Relaxed structures from a DFT study of the reaction OH* + aniline → NHPh* + H2O (surface group's replacement) on hydroxylated α-Al2O3(0001), with 15.3 bridging OH per nm²

They can include metastable forms and reference structures, such as a clean host or a free molecule. Learned potentials proposed many of the starting structures, and made any amorphous part.

A slab (Al49C6H28NO84), relaxed in r2SCAN+rVV10 with the first 35 atoms held:
168
Lattice="12.5758 0 0 -6.2879 10.891 0 0 0 25" pbc="T T F"
Al 0.001 0 6
Al 8.085 1.556 6
Al 3.594 3.112 6
Al -0.897 4.668 6
Al 7.187 6.224 6
Al 2.696 7.78 6
Al -1.796 9.335 6
O 11.002 0.59 6.137
O 1.299 1.069 6.137
O 3.871 1.453 6.137
O 6.511 2.146 6.137
O 9.383 2.625 6.137
O -0.621 3.009 6.137
O 2.019 3.702 6.137
O 4.892 4.181 6.137
O 7.464 4.565 6.137
O -2.472 5.258 6.137
O 0.401 5.737 6.137
O 2.972 6.121 6.137
O 5.612 6.814 6.137
O -4.091 7.293 6.137
O -1.519 7.677 6.137
O 1.121 8.369 6.137
O 3.994 8.848 6.137
O 6.565 9.233 6.137
O -3.37 9.925 6.137
O -0.498 10.404 6.137
O 2.074 10.789 6.137
Al 5.391 1.038 7.002
Al 0.899 2.594 7.002
Al 8.984 4.149 7.002
Al 4.492 5.705 7.002
Al 0.001 7.261 7.002
Al -4.491 8.817 7.002
Al 3.594 10.373 7.002
Al 2.696 0.519 7.28
Al 10.78 2.075 7.281
Al 6.289 3.631 7.28
Al 1.797 5.187 7.28
Al -2.694 6.742 7.281
Al 5.39 8.298 7.281
Al 0.899 9.854 7.281
O 4.276 0.064 8.279
O 6.789 0.559 8.278
O 9.598 0.933 8.28
O -0.217 1.62 8.28
O 2.297 2.114 8.274
O 5.107 2.488 8.276
O 7.868 3.177 8.281
O 10.381 3.671 8.278
O 0.613 4.045 8.277
O 3.377 4.734 8.277
O 5.891 5.228 8.277
O 8.699 5.601 8.28
O -1.115 6.289 8.281
O 1.399 6.783 8.278
O 4.208 7.157 8.279
O 6.971 7.845 8.281
O -3.092 8.338 8.279
O -0.283 8.712 8.28
O 2.479 9.4 8.282
O 4.992 9.894 8.279
O -4.774 10.267 8.279
Al 3.594 3.111 9.146
Al 8.085 1.555 9.151
Al -0.897 4.666 9.152
Al 7.187 6.222 9.152
Al 2.697 7.777 9.153
Al -1.794 9.334 9.151
Al -6.286 10.889 9.15
Al 5.387 1.039 9.61
Al 0.896 2.594 9.609
Al 8.98 4.152 9.612
Al 4.489 5.705 9.611
Al -0.002 7.261 9.611
Al -4.493 8.817 9.611
Al 3.59 10.373 9.611
O 8.361 0.121 10.465
O 11.186 0.477 10.47
O 1.111 0.964 10.466
O 3.867 1.673 10.457
O 6.695 2.033 10.469
O 9.196 2.521 10.466
O -0.625 3.23 10.459
O 2.204 3.589 10.455
O 4.707 4.073 10.456
O 7.461 4.788 10.465
O -2.288 5.144 10.472
O 0.212 5.632 10.463
O 2.97 6.346 10.461
O 5.796 6.702 10.467
O 8.299 7.188 10.469
O -1.52 7.901 10.466
O 1.303 8.257 10.472
O 3.806 8.745 10.469
O 6.565 9.456 10.466
O -3.186 9.813 10.47
O -0.684 10.301 10.467
Al 2.697 0.519 11.386
Al 10.78 2.075 11.381
Al 6.284 3.627 11.391
Al 1.794 5.18 11.384
Al -2.692 6.74 11.386
Al 5.391 8.296 11.385
Al 0.901 9.853 11.386
Al 12.555 0.022 11.722
Al 8.062 1.579 11.722
Al 3.571 3.132 11.71
Al -0.912 4.687 11.728
Al 7.164 6.24 11.724
Al 2.671 7.795 11.726
Al -1.818 9.358 11.721
O 6.945 0.443 12.617
O 9.606 1.1 12.567
O -0.417 1.546 12.632
O 2.444 2 12.598
H 0.335 2.164 12.631
O 5.108 2.658 12.56
O 7.661 3.098 12.632
O -2.039 3.553 12.616
O 0.627 4.213 12.557
O 3.171 4.654 12.605
O 6.029 5.113 12.597
H 3.93 5.261 12.641
O 8.706 5.766 12.57
O -1.32 6.21 12.634
O 1.549 6.664 12.614
O 4.216 7.324 12.569
O 6.764 7.763 12.634
O -2.94 8.222 12.614
O -0.278 8.884 12.574
O 2.274 9.32 12.632
O 5.147 9.778 12.616
H 3.029 9.933 12.647
O -4.768 10.434 12.57
O -2.219 10.878 12.632
H 4.814 0.611 12.652
H 8.408 3.719 12.652
H -0.561 6.817 12.655
H 7.519 8.376 12.651
H 7.365 0.151 13.429
H 2.85 1.756 13.434
H -1.613 3.25 13.422
H 6.363 4.822 13.449
H 1.947 6.326 13.421
H -2.524 7.927 13.428
H 5.564 9.481 13.427
H 9.773 1.375 13.468
H 5.235 2.914 13.477
H 0.821 4.406 13.482
H 8.869 6.035 13.473
H 4.382 7.59 13.473
H -0.124 9.189 13.468
H -4.593 10.715 13.467
N 1.227 4.493 15.509
H 2.202 2.039 15.699
C 2.961 2.815 15.738
C 2.569 4.155 15.697
H 3.251 6.194 15.731
H 4.593 1.434 15.817
C 4.306 2.479 15.808
C 5.282 3.472 15.849
H 0.572 3.785 15.804
C 4.889 4.807 15.835
C 3.548 5.149 15.762
H 6.331 3.206 15.896
H 0.965 5.403 15.858
H 5.634 5.594 15.872

A slab (Al49C6H28NO84), relaxed in r2SCAN+rVV10 with the first 35 atoms held:
168
Lattice="12.5758 0 0 -6.2879 10.891 0 0 0 25" pbc="T T F"
Al 0.001 0 6
Al 8.085 1.556 6
Al 3.594 3.112 6
Al -0.897 4.668 6
Al 7.187 6.224 6
Al 2.696 7.78 6
Al -1.796 9.335 6
O 11.002 0.59 6.137
O 1.299 1.069 6.137
O 3.871 1.453 6.137
O 6.511 2.146 6.137
O 9.383 2.625 6.137
O -0.621 3.009 6.137
O 2.019 3.702 6.137
O 4.892 4.181 6.137
O 7.464 4.565 6.137
O -2.472 5.258 6.137
O 0.401 5.737 6.137
O 2.972 6.121 6.137
O 5.612 6.814 6.137
O -4.091 7.293 6.137
O -1.519 7.677 6.137
O 1.121 8.369 6.137
O 3.994 8.848 6.137
O 6.565 9.233 6.137
O -3.37 9.925 6.137
O -0.498 10.404 6.137
O 2.074 10.789 6.137
Al 5.391 1.038 7.002
Al 0.899 2.594 7.002
Al 8.984 4.149 7.002
Al 4.492 5.705 7.002
Al 0.001 7.261 7.002
Al -4.491 8.817 7.002
Al 3.594 10.373 7.002
Al 2.695 0.519 7.28
Al 10.78 2.075 7.28
Al 6.289 3.631 7.281
Al 1.798 5.187 7.281
Al -2.694 6.743 7.281
Al 5.39 8.298 7.28
Al 0.899 9.854 7.28
O 4.275 0.066 8.281
O 6.787 0.56 8.278
O 9.597 0.933 8.276
O -0.214 1.622 8.277
O 2.298 2.116 8.278
O 5.106 2.489 8.28
O 7.868 3.177 8.28
O 10.382 3.671 8.278
O 0.616 4.045 8.279
O 3.377 4.733 8.281
O 5.89 5.227 8.279
O 8.699 5.601 8.279
O -1.114 6.289 8.281
O 1.399 6.783 8.279
O 4.208 7.155 8.278
O 6.97 7.844 8.28
O -3.092 8.338 8.279
O -0.284 8.712 8.279
O 2.477 9.4 8.278
O 4.992 9.893 8.274
O -4.775 10.268 8.278
Al 2.697 7.779 9.15
Al -1.796 9.334 9.15
Al -6.288 10.889 9.147
Al 8.086 1.554 9.151
Al 3.595 3.11 9.151
Al -0.897 4.666 9.152
Al 7.188 6.222 9.152
Al 5.388 1.039 9.611
Al 0.896 2.593 9.61
Al 8.98 4.15 9.611
Al 4.49 5.707 9.612
Al -0.003 7.261 9.611
Al -4.496 8.818 9.612
Al 3.591 10.373 9.609
O 8.356 0.118 10.458
O 11.191 0.481 10.451
O 1.116 0.965 10.462
O 3.869 1.677 10.466
O 6.694 2.033 10.471
O 9.195 2.52 10.463
O -0.622 3.234 10.461
O 2.203 3.589 10.47
O 4.706 4.076 10.468
O 7.462 4.789 10.464
O -2.289 5.145 10.47
O 0.213 5.633 10.468
O 2.97 6.342 10.463
O 5.794 6.701 10.473
O 8.298 7.188 10.467
O -1.52 7.9 10.464
O 1.302 8.254 10.472
O 3.802 8.743 10.46
O 6.563 9.454 10.461
O -3.188 9.813 10.47
O -0.685 10.301 10.467
Al 2.694 0.518 11.389
Al 10.781 2.071 11.38
Al 6.292 3.63 11.386
Al 1.796 5.185 11.381
Al -2.694 6.741 11.386
Al 5.385 8.295 11.398
Al 0.9 9.852 11.382
Al 12.554 0.019 11.712
Al 8.067 1.576 11.724
Al 3.573 3.133 11.723
Al -0.922 4.683 11.726
Al 7.163 6.249 11.726
Al 2.676 7.796 11.72
Al -1.82 9.356 11.72
O 9.613 1.095 12.539
O 6.948 0.44 12.619
H 4.822 0.603 12.647
O -0.423 1.539 12.615
O 2.452 2 12.617
H 0.327 2.156 12.649
O 5.114 2.655 12.57
O 7.664 3.097 12.632
O -2.047 3.551 12.609
O 0.623 4.21 12.567
O 3.174 4.657 12.631
O 6.043 5.11 12.613
H 3.926 5.275 12.649
O 8.706 5.768 12.569
O -1.32 6.207 12.632
O 1.555 6.662 12.621
O 4.208 7.338 12.581
O 6.764 7.768 12.634
O -2.938 8.221 12.613
O -0.279 8.881 12.573
O 2.274 9.32 12.633
O 5.127 9.788 12.579
H 3.035 9.928 12.632
O -4.773 10.438 12.57
O -2.217 10.877 12.631
H 8.424 3.703 12.651
H -0.566 6.821 12.654
H 7.509 8.392 12.654
H 7.381 0.144 13.423
H 2.865 1.701 13.431
H -1.671 3.233 13.434
H 6.451 4.82 13.432
H 2.003 6.338 13.407
H -2.527 7.928 13.429
H 5.456 9.545 13.448
H 9.838 1.216 13.463
H 5.282 2.926 13.472
H 0.783 4.484 13.469
H 8.877 6.031 13.472
H 4.317 7.69 13.475
H -0.135 9.19 13.467
H -4.647 10.725 13.475
N 4.102 8.421 15.404
H 3.119 8.199 15.456
H 2.389 10.447 15.462
C 3.418 10.739 15.641
C 4.41 9.756 15.673
C 10.036 1.185 15.825
H 9.252 1.934 15.794
H 4.676 7.744 15.883
H 6.515 9.383 15.908
C 5.737 10.14 15.896
C 11.357 1.565 16.039
C -0.232 0.587 16.076
H 0.803 0.867 16.242
H -0.962 2.609 16.176

A slab (Al49C6H28NO84), relaxed in r2SCAN+rVV10 with the first 35 atoms held:
168
Lattice="12.5758 0 0 -6.2879 10.891 0 0 0 25" pbc="T T F"
Al 0.001 0 6
Al 8.085 1.556 6
Al 3.594 3.112 6
Al -0.897 4.668 6
Al 7.187 6.224 6
Al 2.696 7.78 6
Al -1.796 9.335 6
O 11.002 0.59 6.137
O 1.299 1.069 6.137
O 3.871 1.453 6.137
O 6.511 2.146 6.137
O 9.383 2.625 6.137
O -0.621 3.009 6.137
O 2.019 3.702 6.137
O 4.892 4.181 6.137
O 7.464 4.565 6.137
O -2.472 5.258 6.137
O 0.401 5.737 6.137
O 2.972 6.121 6.137
O 5.612 6.814 6.137
O -4.091 7.293 6.137
O -1.519 7.677 6.137
O 1.121 8.369 6.137
O 3.994 8.848 6.137
O 6.565 9.233 6.137
O -3.37 9.925 6.137
O -0.498 10.404 6.137
O 2.074 10.788 6.137
Al 5.39 1.038 7.002
Al 0.899 2.594 7.002
Al 8.984 4.149 7.002
Al 4.492 5.705 7.002
Al 0.001 7.261 7.002
Al -4.49 8.817 7.002
Al 3.594 10.373 7.002
Al 2.695 0.519 7.281
Al 10.78 2.075 7.281
Al 6.289 3.631 7.28
Al 1.797 5.188 7.281
Al -2.694 6.743 7.28
Al 5.39 8.299 7.282
Al 0.899 9.854 7.28
O 4.275 0.066 8.281
O 6.789 0.559 8.278
O 9.599 0.933 8.279
O -0.215 1.621 8.282
O 2.297 2.115 8.28
O 5.106 2.489 8.279
O 7.869 3.177 8.28
O 10.383 3.67 8.278
O 0.616 4.044 8.279
O 3.376 4.732 8.281
O 5.89 5.226 8.278
O 8.699 5.6 8.278
O -1.115 6.289 8.279
O 1.399 6.783 8.277
O 4.208 7.155 8.28
O 6.969 7.845 8.282
O -3.093 8.339 8.278
O -0.284 8.712 8.278
O 2.479 9.401 8.278
O 4.993 9.895 8.278
O -4.775 10.268 8.28
Al 3.595 3.111 9.148
Al -0.896 4.668 9.149
Al 8.087 1.553 9.15
Al 7.187 6.222 9.151
Al 2.695 7.779 9.152
Al -1.795 9.333 9.151
Al -6.287 10.889 9.154
Al 5.389 1.036 9.61
Al 0.896 2.593 9.613
Al 8.982 4.149 9.61
Al 4.487 5.708 9.611
Al -0.002 7.262 9.61
Al -4.495 8.818 9.613
Al 3.592 10.372 9.612
O 8.36 0.121 10.462
O 11.187 0.478 10.469
O 1.113 0.965 10.47
O 3.869 1.676 10.462
O 6.696 2.033 10.465
O 9.198 2.519 10.466
O -0.62 3.232 10.469
O 2.199 3.588 10.478
O 4.707 4.076 10.465
O 7.464 4.788 10.462
O -2.289 5.145 10.465
O 0.211 5.629 10.46
O 2.966 6.339 10.463
O 5.796 6.698 10.472
O 8.298 7.188 10.466
O -1.521 7.9 10.462
O 1.305 8.259 10.461
O 3.806 8.742 10.462
O 6.563 9.456 10.467
O -3.187 9.813 10.469
O -0.685 10.299 10.466
Al 2.695 0.517 11.386
Al 10.781 2.072 11.389
Al 6.295 3.628 11.379
Al 1.791 5.187 11.393
Al -2.693 6.741 11.384
Al 5.387 8.297 11.394
Al 0.901 9.851 11.385
Al 12.553 0.018 11.728
Al 8.064 1.572 11.722
Al 3.58 3.124 11.714
Al -0.922 4.686 11.717
Al 7.166 6.247 11.723
Al 2.67 7.796 11.725
Al -1.818 9.355 11.723
O 6.938 0.442 12.609
H 4.829 0.596 12.645
O 9.605 1.099 12.566
O -0.423 1.542 12.633
O 2.458 2.003 12.622
O 5.122 2.652 12.562
O 7.667 3.097 12.626
O -2.047 3.556 12.609
H 8.428 3.702 12.643
O 0.612 4.234 12.603
O 3.193 4.651 12.618
O 6.057 5.103 12.625
H 3.927 5.291 12.598
O 8.708 5.767 12.567
O -1.319 6.211 12.623
O 1.536 6.67 12.588
H -0.565 6.827 12.63
O 4.215 7.325 12.553
O 6.764 7.764 12.632
O -2.941 8.222 12.611
O -0.277 8.88 12.566
O 2.269 9.319 12.625
O 5.135 9.78 12.607
O -4.766 10.437 12.57
O -2.217 10.879 12.627
H 0.329 2.156 12.668
H 7.514 8.382 12.654
H 3.027 9.927 12.652
H 7.333 0.153 13.435
H 2.879 1.686 13.426
H -1.648 3.271 13.434
H 6.512 4.782 13.409
H -2.538 7.934 13.434
H 9.775 1.342 13.475
H 5.304 2.898 13.468
H 0.701 4.646 13.466
H 8.878 6.029 13.471
H 1.769 6.444 13.496
H 4.346 7.543 13.478
H -0.101 9.125 13.473
H 5.482 9.495 13.455
H -4.603 10.691 13.478
H 2.632 4.651 14.512
H 4.716 5.731 14.595
N 2.199 5.202 15.253
C 4.358 6.287 15.454
H 6.174 7.39 15.661
H 1.557 4.69 15.837
C 3.06 6.065 15.93
C 5.181 7.225 16.065
C 2.626 6.774 17.055
C 4.742 7.936 17.177
H 1.622 6.612 17.432
C 3.465 7.692 17.671
H 5.387 8.66 17.658
H 3.109 8.23 18.542

A slab (Al49H21O84), relaxed in r2SCAN+rVV10 with the first 35 atoms held:
154
Lattice="12.5758 0 0 -6.2879 10.891 0 0 0 25" pbc="T T F"
Al 0.001 0 6
Al 8.085 1.556 6
Al 3.594 3.112 6
Al -0.897 4.668 6
Al 7.187 6.224 6
Al 2.696 7.78 6
Al -1.796 9.335 6
O 11.002 0.59 6.137
O 1.299 1.069 6.137
O 3.871 1.453 6.137
O 6.511 2.146 6.137
O 9.383 2.625 6.137
O -0.621 3.009 6.137
O 2.019 3.702 6.137
O 4.892 4.181 6.137
O 7.464 4.565 6.137
O -2.472 5.258 6.137
O 0.401 5.737 6.137
O 2.972 6.121 6.137
O 5.612 6.814 6.137
O -4.091 7.293 6.137
O -1.519 7.677 6.137
O 1.121 8.369 6.137
O 3.994 8.848 6.137
O 6.565 9.233 6.137
O -3.37 9.925 6.137
O -0.498 10.404 6.137
O 2.074 10.788 6.137
Al 5.39 1.038 7.002
Al 0.899 2.594 7.002
Al 8.984 4.149 7.002
Al 4.492 5.705 7.002
Al 0.001 7.261 7.002
Al -4.49 8.817 7.002
Al 3.594 10.373 7.002
Al 2.695 0.518 7.279
Al 10.78 2.075 7.281
Al 6.29 3.631 7.28
Al 1.796 5.189 7.282
Al -2.692 6.742 7.281
Al 5.389 8.299 7.281
Al 0.9 9.853 7.282
O 4.275 0.066 8.283
O 6.787 0.561 8.278
O 9.597 0.935 8.278
O -0.215 1.621 8.279
O 2.297 2.114 8.278
O 5.103 2.489 8.28
O 7.868 3.178 8.283
O 10.383 3.67 8.28
O 0.614 4.043 8.28
O 3.377 4.733 8.278
O 5.891 5.226 8.279
O 8.7 5.598 8.279
O -1.114 6.289 8.28
O 1.401 6.782 8.279
O 4.208 7.155 8.28
O 6.971 7.844 8.28
O -3.091 8.339 8.276
O -0.281 8.713 8.277
O 2.479 9.402 8.281
O 4.992 9.894 8.276
O -4.774 10.269 8.279
Al 3.589 3.114 9.141
Al 7.189 6.222 9.145
Al 6.286 10.889 9.149
Al 8.087 1.554 9.152
Al -0.897 4.669 9.159
Al 2.695 7.781 9.165
Al -1.791 9.33 9.151
Al 5.387 1.035 9.61
Al 0.892 2.594 9.608
Al 8.986 4.15 9.614
Al 4.49 5.713 9.606
Al 0.006 7.262 9.616
Al -4.491 8.815 9.607
Al 3.588 10.372 9.614
O 8.358 0.129 10.462
O 11.185 0.479 10.463
O 1.108 0.965 10.471
O 3.858 1.673 10.468
O 6.689 2.037 10.466
O 9.194 2.524 10.472
O -0.619 3.22 10.47
O 2.199 3.589 10.471
O 4.705 4.075 10.462
O 7.459 4.791 10.47
O -2.281 5.136 10.47
O 0.216 5.629 10.465
O 2.98 6.339 10.466
O 5.799 6.702 10.47
O 8.312 7.183 10.457
O -1.516 7.903 10.46
O 1.313 8.256 10.467
O 3.808 8.743 10.464
O 6.564 9.456 10.454
O -3.185 9.809 10.464
O -0.685 10.302 10.469
Al 2.686 0.503 11.373
Al 10.78 2.071 11.392
Al 6.284 3.631 11.371
Al 1.804 5.213 11.397
Al -2.673 6.732 11.383
Al 5.393 8.31 11.394
Al 0.909 9.849 11.387
Al 8.057 1.585 11.726
Al 3.567 3.113 11.697
Al -0.887 4.671 11.741
Al 7.187 6.258 11.706
Al -1.816 9.358 11.725
Al 6.255 10.882 11.721
Al 2.707 7.797 11.755
O 4.052 0.003 12.621
O 6.933 0.454 12.611
H 4.816 0.604 12.64
O 9.597 1.116 12.573
O -0.434 1.5 12.646
H 0.396 1.989 12.644
O 2.389 2.032 12.619
O 5.105 2.663 12.557
O 7.64 3.122 12.622
O -2.018 3.547 12.618
H 8.392 3.739 12.647
O 0.656 4.334 12.632
O 3.18 4.619 12.625
H 4.016 5.098 12.627
O 5.996 5.163 12.616
O 8.707 5.758 12.568
O -1.315 6.206 12.612
O 1.559 6.687 12.586
H -0.551 6.807 12.649
O 4.248 7.447 12.632
O 6.789 7.773 12.606
O -2.935 8.22 12.611
H 7.541 8.386 12.635
O -0.277 8.891 12.568
O 2.274 9.335 12.614
O 5.118 9.788 12.576
H 3.034 9.939 12.648
O -4.763 10.436 12.55
H 1.079 3.521 12.918
H 4.655 6.638 12.946
H 7.329 0.159 13.435
H 2.772 1.737 13.449
H 6.383 4.868 13.446
H -2.532 7.929 13.432
H 5.334 9.429 13.438
H 9.769 1.362 13.481
H 5.285 2.865 13.474
H -1.636 3.291 13.46
H 8.876 6.026 13.47
H 1.786 6.349 13.455
H -0.087 9.111 13.479
H -4.582 10.589 13.476

A slab (Al49C6H26NO83), relaxed in r2SCAN+rVV10 with the first 35 atoms held:
165
Lattice="12.5758 0 0 -6.2879 10.891 0 0 0 25" pbc="T T F"
Al 0.001 0 6
Al 8.085 1.556 6
Al 3.594 3.112 6
Al -0.897 4.668 6
Al 7.187 6.224 6
Al 2.696 7.78 6
Al -1.796 9.335 6
O 11.002 0.59 6.137
O 1.299 1.069 6.137
O 3.871 1.453 6.137
O 6.511 2.146 6.137
O 9.383 2.625 6.137
O -0.621 3.009 6.137
O 2.019 3.702 6.137
O 4.892 4.181 6.137
O 7.464 4.565 6.137
O -2.472 5.258 6.137
O 0.401 5.737 6.137
O 2.972 6.121 6.137
O 5.612 6.814 6.137
O -4.091 7.293 6.137
O -1.519 7.677 6.137
O 1.121 8.369 6.137
O 3.994 8.848 6.137
O 6.565 9.233 6.137
O -3.37 9.925 6.137
O -0.498 10.404 6.137
O 2.074 10.789 6.137
Al 5.391 1.038 7.002
Al 0.899 2.594 7.002
Al 8.984 4.149 7.002
Al 4.492 5.705 7.002
Al 0.001 7.261 7.002
Al -4.491 8.817 7.002
Al 3.594 10.373 7.002
Al 2.696 0.519 7.281
Al 10.78 2.074 7.28
Al 6.288 3.63 7.281
Al 1.798 5.187 7.283
Al -2.694 6.742 7.279
Al 5.389 8.3 7.281
Al 0.9 9.854 7.279
O 4.278 0.065 8.278
O 6.789 0.561 8.276
O 9.598 0.935 8.276
O -0.214 1.623 8.279
O 2.298 2.119 8.285
O 5.106 2.493 8.284
O 7.867 3.178 8.28
O 10.382 3.672 8.275
O 0.619 4.044 8.283
O 3.376 4.73 8.29
O 5.884 5.222 8.284
O 8.695 5.6 8.276
O -1.112 6.287 8.277
O 1.405 6.779 8.281
O 4.203 7.151 8.285
O 6.968 7.844 8.277
O -3.091 8.337 8.273
O -0.28 8.71 8.275
O 2.478 9.403 8.275
O 4.993 9.896 8.274
O -4.773 10.269 8.276
Al -0.896 4.666 9.145
Al 7.182 6.223 9.145
Al -1.79 9.329 9.146
Al 0.001 0.001 9.151
Al 8.088 1.555 9.151
Al 3.594 3.109 9.159
Al 2.694 7.786 9.158
Al 5.394 1.032 9.609
Al 0.895 2.595 9.616
Al 8.975 4.151 9.608
Al 4.483 5.707 9.618
Al 0.007 7.258 9.611
Al -4.493 8.819 9.603
Al 3.592 10.377 9.61
O 3.805 8.742 10.448
O 6.568 9.466 10.449
O 8.362 0.126 10.458
O 11.188 0.485 10.461
O 1.115 0.963 10.464
O 3.869 1.666 10.456
O 6.694 2.037 10.463
O 9.192 2.524 10.463
O -0.628 3.233 10.46
O 2.2 3.586 10.508
O 4.684 4.083 10.507
O 7.455 4.793 10.465
O -2.295 5.149 10.457
O 0.212 5.63 10.466
O 2.973 6.312 10.504
O 5.794 6.707 10.471
O 8.307 7.187 10.45
O -1.514 7.897 10.456
O 1.316 8.247 10.461
O -3.178 9.802 10.456
O -0.674 10.294 10.461
Al 2.698 0.484 11.371
Al 10.773 2.072 11.385
Al 6.289 3.63 11.387
Al 1.773 5.178 11.429
Al -2.689 6.747 11.38
Al 5.396 8.336 11.385
Al 0.918 9.844 11.384
Al -0.015 0.032 11.73
Al 8.057 1.581 11.724
Al 3.566 3.068 11.736
Al -0.945 4.689 11.704
Al 7.188 6.268 11.704
Al 2.704 7.784 11.736
Al -1.799 9.345 11.716
O 6.944 0.438 12.609
H 4.838 0.578 12.639
O 9.598 1.112 12.565
O -0.422 1.556 12.625
O 2.451 1.927 12.6
H 0.319 2.183 12.632
O 5.14 2.628 12.554
O 7.652 3.115 12.621
O 10.512 3.56 12.598
H 8.412 3.722 12.647
O 0.577 4.234 12.584
O 6.028 5.162 12.61
O 8.709 5.77 12.561
O -1.324 6.212 12.618
O 1.552 6.676 12.614
H -0.572 6.828 12.633
O 4.254 7.461 12.616
O 6.785 7.784 12.598
O -2.935 8.223 12.599
H 7.527 8.411 12.635
O -0.262 8.869 12.561
O 2.283 9.318 12.608
O 5.124 9.816 12.571
H 3.048 9.917 12.645
O -4.764 10.407 12.55
O -2.206 10.859 12.619
H 4.058 5.11 12.678
H 4.66 6.605 12.765
N 3.214 4.582 12.858
H 7.344 0.149 13.433
H 2.856 1.617 13.415
H -1.677 3.287 13.434
H -2.55 7.94 13.432
H 5.35 9.448 13.428
H 9.773 1.348 13.475
H 5.313 2.814 13.477
H 0.639 4.575 13.479
H 6.382 4.885 13.46
H 8.873 6.033 13.466
H 1.851 6.508 13.512
H -0.092 9.118 13.469
H -4.589 10.625 13.465
C 3.066 4.551 14.254
H 1.561 3.008 14.362
H 4.531 6.103 14.613
C 2.164 3.7 14.929
C 3.836 5.41 15.07
C 2.046 3.72 16.313
C 3.714 5.415 16.451
H 1.338 3.046 16.784
H 4.328 6.096 17.029
C 2.815 4.572 17.093
H 2.717 4.581 18.171

A slab (Al49C6H26NO83), relaxed in r2SCAN+rVV10 with the first 35 atoms held:
165
Lattice="12.5758 0 0 -6.2879 10.891 0 0 0 25" pbc="T T F"
Al 0.001 0 6
Al 8.085 1.556 6
Al 3.594 3.112 6
Al -0.897 4.668 6
Al 7.187 6.224 6
Al 2.696 7.78 6
Al -1.796 9.335 6
O 11.002 0.59 6.137
O 1.299 1.069 6.137
O 3.871 1.453 6.137
O 6.511 2.146 6.137
O 9.383 2.625 6.137
O -0.621 3.009 6.137
O 2.019 3.702 6.137
O 4.892 4.181 6.137
O 7.464 4.565 6.137
O -2.472 5.258 6.137
O 0.401 5.737 6.137
O 2.972 6.121 6.137
O 5.612 6.814 6.137
O -4.091 7.293 6.137
O -1.519 7.677 6.137
O 1.121 8.369 6.137
O 3.994 8.848 6.137
O 6.565 9.233 6.137
O -3.37 9.925 6.137
O -0.498 10.404 6.137
O 2.074 10.789 6.137
Al 5.391 1.038 7.002
Al 0.899 2.594 7.002
Al 8.984 4.149 7.002
Al 4.492 5.705 7.002
Al 0.001 7.261 7.002
Al -4.491 8.817 7.002
Al 3.594 10.373 7.002
Al 2.696 0.518 7.281
Al 10.78 2.075 7.28
Al 6.29 3.63 7.281
Al 1.797 5.188 7.283
Al -2.693 6.742 7.279
Al 5.39 8.298 7.281
Al 0.899 9.854 7.28
O 4.274 0.069 8.281
O 6.787 0.56 8.276
O 9.599 0.932 8.277
O -0.215 1.62 8.278
O 2.296 2.119 8.288
O 5.104 2.492 8.285
O 7.871 3.174 8.277
O 10.386 3.67 8.276
O 0.618 4.043 8.282
O 3.376 4.733 8.287
O 5.888 5.223 8.28
O 8.701 5.599 8.274
O -1.114 6.291 8.275
O 1.403 6.784 8.278
O 4.207 7.153 8.283
O 6.97 7.841 8.28
O -3.093 8.339 8.275
O -0.284 8.715 8.276
O 2.48 9.401 8.277
O 4.993 9.893 8.275
O -4.776 10.268 8.278
Al 12.575 -0.001 9.145
Al 8.087 1.553 9.149
Al 7.19 6.214 9.149
Al 3.593 3.115 9.157
Al -0.894 4.672 9.151
Al 2.695 7.781 9.155
Al -1.794 9.334 9.15
Al 5.387 1.04 9.612
Al 0.899 2.599 9.611
Al 8.988 4.145 9.608
Al 4.487 5.707 9.615
Al -0.002 7.267 9.61
Al -4.493 8.81 9.607
Al 3.588 10.369 9.609
O 8.359 0.12 10.458
O 11.186 0.47 10.466
O 1.104 0.963 10.47
O 3.86 1.681 10.47
O 6.698 2.034 10.462
O 9.204 2.515 10.463
O -0.618 3.217 10.466
O 2.204 3.605 10.5
O 4.699 4.083 10.49
O 7.47 4.782 10.451
O -2.282 5.139 10.46
O 0.208 5.637 10.451
O 2.973 6.336 10.488
O 5.8 6.691 10.471
O 8.306 7.183 10.461
O -1.52 7.908 10.458
O 1.307 8.265 10.458
O 3.807 8.74 10.457
O 6.56 9.445 10.457
O -3.19 9.812 10.46
O -0.69 10.305 10.465
Al 2.686 0.508 11.369
Al 10.787 2.065 11.389
Al 6.306 3.62 11.39
Al 1.777 5.223 11.421
Al -2.678 6.741 11.381
Al 5.39 8.278 11.389
Al 0.895 9.856 11.39
Al 8.072 1.568 11.719
Al 3.591 3.127 11.729
Al -0.914 4.68 11.719
Al 7.189 6.235 11.716
Al 2.67 7.811 11.729
Al -1.823 9.366 11.725
Al 6.25 10.865 11.711
O -4.768 10.431 12.547
O 4.043 0.006 12.618
O 6.938 0.448 12.601
O 9.613 1.089 12.563
O 2.381 2.025 12.598
O 5.127 2.618 12.566
O 7.681 3.085 12.624
H 0.995 3.425 12.623
O -2.02 3.536 12.61
H 8.432 3.702 12.644
O 0.625 4.312 12.6
O 6.096 5.088 12.597
H 4.03 5.307 12.593
O 8.731 5.761 12.555
O -1.314 6.21 12.606
O 1.501 6.712 12.575
H -0.546 6.805 12.637
O 4.211 7.355 12.566
O 6.773 7.75 12.625
O -2.942 8.226 12.609
H 7.53 8.359 12.644
O -0.286 8.898 12.568
O 2.268 9.332 12.625
O 5.137 9.752 12.606
H 3.015 9.954 12.649
H 4.793 0.625 12.652
O -0.44 1.469 12.663
H 0.418 1.901 12.736
N 3.262 4.676 12.813
H 7.309 0.171 13.442
H 6.475 4.793 13.428
H -2.54 7.933 13.431
H 5.52 9.477 13.442
H 9.773 1.349 13.47
H 2.724 1.763 13.459
H 5.274 2.883 13.476
H -1.628 3.299 13.454
H 8.906 5.995 13.466
H 1.686 6.43 13.474
H 4.314 7.639 13.473
H -0.109 9.129 13.479
H -4.556 10.574 13.468
C 3.22 4.635 14.216
H 4.919 5.934 14.42
H 1.496 3.351 14.491
C 2.289 3.896 14.975
C 4.179 5.361 14.961
C 4.213 5.339 16.347
C 2.334 3.878 16.364
H 1.591 3.294 16.898
H 4.974 5.913 16.864
C 3.291 4.592 17.071
H 3.317 4.57 18.152
